Relaxed structures: P63/mmc InGaO3(0001) on I4/mmm Na2HgO2(001)

6 cells of InGaO3(0001) on 5 of Na2HgO2(001), with [2-1-10] along [010]; the film is strained by +0.8% and −3.0% in the plane and +1.1% along its normal. The learned potential PET-MAD placed the film on the substrate, for up to three pairs of terminations. DFT then relaxed up to 6 Å on each side of the interface, with the rest of the substrate held and the rest of the film rigid, and the same atoms of each slab alone.

The interface (18 Ga, 15 Hg, 18 In, 30 Na and 84 O atoms), relaxed in r2SCAN+rVV10:
165
Lattice="3.349 0 0 0 16.7451 0 0 0 53.76" pbc="T T F"
Na 1.682 1.674 7.25
Na 1.682 5.024 7.25
Na 1.682 8.373 7.25
Na 1.682 11.722 7.25
Na 1.682 15.07 7.25
O 0.01 -0.001 7.57
O 0.01 3.348 7.57
O 0.01 6.697 7.57
O 0.01 10.046 7.57
O 0.01 13.396 7.57
Hg 0.006 0.002 9.563
Hg 0.006 3.352 9.563
Hg 0.006 6.7 9.563
Hg 0.006 10.05 9.563
Hg 0.006 13.399 9.563
O 3.346 -0.001 11.545
O 3.346 3.348 11.545
O 3.346 6.697 11.545
O 3.346 10.046 11.545
O 3.346 13.395 11.545
Na 1.675 1.674 11.906
Na 1.675 5.024 11.906
Na 1.675 8.373 11.906
Na 1.675 11.722 11.906
Na 1.675 15.071 11.906
Na 0 0 13.832
Na 0 3.349 13.832
Na 0 6.698 13.832
Na 0 10.047 13.832
Na 0 13.396 13.832
O 1.675 1.674 14.202
O 1.675 5.024 14.202
O 1.675 8.373 14.202
O 1.675 11.722 14.202
O 1.675 15.07 14.202
Hg 1.675 1.674 16.197
Hg 1.675 5.024 16.197
Hg 1.675 8.373 16.197
Hg 1.675 11.722 16.197
Hg 1.675 15.071 16.197
O 1.675 1.674 18.192
O 1.675 5.024 18.192
O 1.675 8.373 18.192
O 1.675 11.722 18.192
O 1.675 15.071 18.192
Na 0 0 18.562
Na 0 3.349 18.562
Na 0 6.698 18.562
Na 0 10.047 18.562
Na 0 13.396 18.562
Na 1.675 1.671 20.494
Na 1.675 5.026 20.514
Na 1.675 8.364 20.508
Na 1.675 11.717 20.502
Na 1.675 15.062 20.515
O 0.001 10.043 20.846
O 0 3.348 20.855
O 0 6.697 20.91
O 0 13.387 20.897
O 0 16.742 20.864
Hg 0.002 -0.001 22.844
Hg 0.001 3.326 22.834
Hg 0.001 10.028 22.825
Hg 0 6.694 22.896
Hg 0.002 13.346 22.881
O 0.002 3.305 24.799
O 0.001 10.011 24.787
O 0.004 16.738 24.812
O 0.001 6.685 24.869
O 0.003 13.318 24.852
Na 1.678 15.037 25.198
Na 1.677 1.669 25.271
Na 1.677 4.979 25.26
Na 1.673 8.394 25.308
Na 1.677 11.609 25.328
O 1.684 4.117 27.415
O 1.675 9.728 27.376
O 1.683 15.298 27.444
Ga 0.004 4.068 28.186
Ga 3.346 9.674 28.169
Ga 0.004 15.244 28.201
O 0.714 8.348 29.535
O 0.718 2.753 29.555
O 0.721 13.918 29.568
O 2.829 5.274 29.67
O 2.823 10.862 29.657
O 2.831 16.442 29.685
In 2.617 1.656 30.609
In 2.621 7.239 30.593
In 2.609 12.82 30.603
In 1.041 4.458 30.933
In 1.034 10.036 30.927
In 1.039 15.619 30.945
O 1.009 0.832 31.777
O 1.01 6.416 31.767
O 1.004 11.987 31.771
O 2.668 3.494 31.857
O 2.664 9.074 31.851
O 2.667 14.653 31.861
Ga 1.001 0.732 33.796
O 2.675 1.634 33.797
Ga 2.675 3.523 33.796
O 1 4.425 33.797
Ga 1.001 6.314 33.796
O 2.675 7.216 33.797
Ga 2.675 9.105 33.796
O 1 10.007 33.797
Ga 1.001 11.896 33.796
O 2.675 12.798 33.797
Ga 2.675 14.686 33.796
O 1 15.589 33.797
O 1 0.758 35.763
O 2.675 3.549 35.763
O 1 6.34 35.763
O 2.675 9.131 35.763
O 1 11.922 35.763
O 2.675 14.713 35.763
In 2.675 1.673 36.835
In 1 4.464 36.835
In 2.675 7.255 36.835
In 1 10.046 36.835
In 2.675 12.836 36.835
In 1 15.627 36.835
O 1.001 2.588 37.907
O 2.675 5.379 37.907
O 1.001 8.17 37.907
O 2.675 10.961 37.907
O 1.001 13.752 37.907
O 2.675 16.543 37.907
O 2.674 1.715 39.875
Ga 0.999 2.617 39.876
O 0.999 4.506 39.875
Ga 2.674 5.408 39.876
O 2.674 7.296 39.875
Ga 0.999 8.199 39.876
O 0.999 10.087 39.875
Ga 2.674 10.989 39.876
O 2.674 12.878 39.875
Ga 0.999 13.78 39.876
O 0.999 15.669 39.875
Ga 2.674 16.571 39.876
O 0.997 2.576 41.803
O 0.997 8.158 41.803
O 0.997 13.74 41.803
O 2.671 5.384 41.875
O 2.671 10.966 41.875
O 2.671 16.548 41.875
In 2.671 1.703 42.824
In 2.671 7.285 42.824
In 2.671 12.867 42.824
In 0.998 4.416 42.99
In 0.998 9.997 42.99
In 0.998 15.579 42.99
O 0.996 0.794 44.032
O 2.673 3.492 43.962
O 0.996 6.376 44.032
O 2.673 9.074 43.962
O 0.996 11.958 44.032
O 2.673 14.655 43.962
Ga 0.992 1.167 45.814
Ga 0.992 6.748 45.814
Ga 0.992 12.33 45.814
O 2.667 1.228 46.502
O 2.667 6.809 46.502
O 2.667 12.391 46.502

The strained slab of P63/mmc InGaO3(0001) alone (18 Ga, 18 In and 54 O atoms), relaxed in r2SCAN+rVV10:
90
Lattice="3.349 0 0 0 16.7451 0 0 0 33.6" pbc="T T F"
O 0.999 4.859 7.16
O 1 10.44 7.16
O 0.999 16.021 7.16
Ga 2.674 4.915 7.841
Ga 2.674 10.496 7.842
Ga 2.674 16.078 7.842
O 2.675 5.353 9.605
O 2.675 10.934 9.605
O 2.675 16.516 9.605
O 1 2.663 9.664
O 1 8.245 9.664
O 1 13.826 9.664
In 2.675 1.731 10.639
In 2.675 7.313 10.639
In 2.675 12.894 10.639
In 1 4.445 10.819
In 1 10.027 10.819
In 1 15.609 10.819
O 1 0.767 11.76
O 2.675 3.566 11.834
O 1 6.349 11.76
O 2.675 9.147 11.834
O 1 11.931 11.76
O 2.675 14.729 11.834
Ga 1.003 0.731 13.761
O 2.677 1.633 13.761
Ga 2.677 3.522 13.761
O 1.002 4.424 13.761
Ga 1.003 6.313 13.761
O 2.677 7.215 13.761
Ga 2.677 9.104 13.761
O 1.002 10.006 13.761
Ga 1.003 11.895 13.761
O 2.677 12.797 13.761
Ga 2.677 14.685 13.761
O 1.002 15.588 13.761
O 1.002 0.757 15.727
O 2.676 3.548 15.727
O 1.002 6.339 15.727
O 2.676 9.13 15.727
O 1.002 11.921 15.727
O 2.676 14.712 15.727
In 2.677 1.672 16.8
In 1.002 4.463 16.8
In 2.677 7.254 16.8
In 1.002 10.045 16.8
In 2.677 12.835 16.8
In 1.002 15.626 16.8
O 1.003 2.587 17.872
O 2.677 5.378 17.872
O 1.003 8.169 17.872
O 2.677 10.96 17.872
O 1.003 13.751 17.872
O 2.677 16.541 17.872
O 2.676 1.714 19.84
Ga 1.001 2.616 19.84
O 1.001 4.505 19.84
Ga 2.675 5.407 19.84
O 2.676 7.295 19.84
Ga 1.001 8.198 19.84
O 1.001 10.086 19.84
Ga 2.675 10.989 19.84
O 2.676 12.877 19.84
Ga 1.001 13.779 19.84
O 1.001 15.668 19.84
Ga 2.675 16.57 19.84
O 0.998 2.575 21.768
O 2.673 5.383 21.84
O 0.998 8.157 21.768
O 2.673 10.965 21.84
O 0.998 13.739 21.768
O 2.673 16.547 21.84
In 2.673 1.702 22.789
In 2.673 7.284 22.789
In 2.673 12.866 22.789
In 0.999 4.415 22.955
In 0.999 9.996 22.955
In 0.999 15.578 22.955
O 2.675 3.491 23.927
O 2.675 9.073 23.927
O 2.675 14.654 23.927
O 0.998 0.793 23.997
O 0.998 6.375 23.997
O 0.998 11.957 23.997
Ga 0.994 1.166 25.779
Ga 0.994 6.747 25.779
Ga 0.994 12.329 25.779
O 2.669 1.227 26.466
O 2.669 6.808 26.466
O 2.669 12.39 26.466
